Relaxed surfaces of Pt2Si (I4/mmm)

Miller indices refer to the conventional cell with roughly a = 3.9 Å, c = 5.9 Å. A slab's termination, or an adsorbate's site, needn't be the most stable one. Unless it was free, the lattice is the bulk crystal's, which may come from another functional.

A (001) slab (20 Pt and 10 Si atoms), relaxed in PBEsol:
30
Lattice="5.5602 0 0 0 5.5602 0 0 0 29.0562" pbc="T T F"
Si 0 0 7.466
Pt 1.424 1.423 8.658
Pt 4.137 1.423 8.658
Pt 1.424 4.137 8.658
Pt 4.137 4.137 8.658
Si 2.78 0 10.065
Si 0 2.78 10.063
Pt 1.39 1.39 11.594
Pt 4.17 1.39 11.594
Pt 1.39 4.171 11.594
Pt 4.17 4.171 11.594
Si 2.78 2.78 13.045
Si 0 0 13.051
Pt 1.391 1.39 14.528
Pt 4.169 1.39 14.528
Pt 1.391 4.17 14.528
Pt 4.169 4.17 14.528
Si 2.78 0 16.011
Si 0 2.78 16.005
Pt 1.39 1.39 17.462
Pt 4.17 1.39 17.462
Pt 1.39 4.17 17.462
Pt 4.17 4.17 17.462
Si 0 0 18.993
Si 2.78 2.78 18.991
Pt 1.424 1.357 20.398
Pt 4.137 1.357 20.398
Pt 1.424 4.203 20.398
Pt 4.137 4.203 20.398
Si 0 2.78 21.59

A (001) slab (10 Pt and 5 Si atoms), relaxed in PBEsol with the first 6 atoms held:
15
Lattice="3.9316 0 0 0 3.9316 0 0 0 27.5726" pbc="T T F"
Pt 1.966 0 11.561
Pt 0 1.966 11.561
Si 0 0 13.044
Pt 1.966 0 14.528
Pt 0 1.966 14.528
Si 1.966 1.966 16.012
Si 0 0 7.142
Pt 1.966 0 8.552
Pt 0 1.966 8.552
Si 1.966 1.966 10.059
Pt 1.966 0 17.455
Pt 0 1.966 17.455
Si 0 0 19.019
Pt 1.966 0 20.359
Pt 0 1.966 20.359

A (101) slab (10 Pt and 5 Si atoms), relaxed in PBEsol:
15
Lattice="3.9316 0 0 -1.9658 3.5593 0 0 0 28.9692" pbc="T T F"
Pt 0 0.413 7.366
Si 1.966 1.62 7.867
Pt 0 2.78 8.797
Pt 1.966 1.581 10.38
Si 0 2.794 11.217
Pt 0 0.455 12.022
Pt 0 2.921 13.664
Si 0 0.604 14.485
Pt 1.966 1.847 15.306
Pt 0 0.754 16.947
Si 1.966 1.974 17.752
Pt 0 3.187 18.589
Pt 1.966 1.988 20.172
Si 0 3.148 21.102
Pt 0 0.796 21.603

A (112) slab (16 Pt and 8 Si atoms), relaxed in PBEsol:
24
Lattice="4.0661 0 0 0 5.5602 0 0 0 28.4213" pbc="T T F"
Si 0.42 0 7.12
Pt 2.453 1.343 7.253
Pt 2.453 4.217 7.253
Si 2.459 2.78 9.146
Pt 0.425 1.398 9.201
Pt 0.425 4.163 9.201
Si 0.438 0 11.171
Pt 2.47 1.392 11.202
Pt 2.47 4.168 11.202
Pt 0.454 1.392 13.209
Si 2.487 2.78 13.204
Pt 0.454 4.169 13.209
Si 0.472 0 15.218
Pt 2.505 1.389 15.213
Pt 2.505 4.172 15.213
Pt 0.488 1.388 17.219
Pt 0.488 4.172 17.219
Si 2.521 2.78 17.25
Pt 2.533 1.383 19.22
Pt 2.533 4.178 19.22
Si 0.5 0 19.275
Pt 0.506 1.437 21.168
Pt 0.506 4.124 21.168
Si 2.539 2.78 21.301

A (213) slab (20 Pt and 10 Si atoms), relaxed in PBEsol:
30
Lattice="4.0661 0 0 1.9008 8.5835 0 0 0 26.7047" pbc="T T F"
Pt 0.526 0.952 7.39
Si 2.549 2.266 7.484
Pt 4.567 3.567 7.906
Pt 4.502 6.253 8.569
Si 2.456 7.532 8.668
Pt 2.568 0.334 9.129
Pt 2.525 3.067 9.821
Si 4.539 4.41 10.107
Pt 2.485 5.756 10.439
Pt 2.436 8.46 11.039
Si 2.554 1.226 11.375
Pt 4.572 2.579 11.755
Pt 4.52 5.302 12.379
Si 2.47 6.662 12.684
Pt 4.486 8.015 13.015
Pt 2.539 2.135 13.69
Si 4.555 3.488 14.021
Pt 2.505 4.848 14.326
Pt 2.453 7.571 14.949
Si 2.57 0.34 15.329
Pt 0.523 1.69 15.666
Pt 4.54 4.394 16.266
Si 2.486 5.74 16.597
Pt 4.5 7.083 16.884
Pt 2.556 1.233 17.575
Si 4.569 2.618 18.037
Pt 2.523 3.897 18.136
Pt 2.458 6.583 18.799
Si 4.476 7.884 19.22
Pt 0.532 0.614 19.315
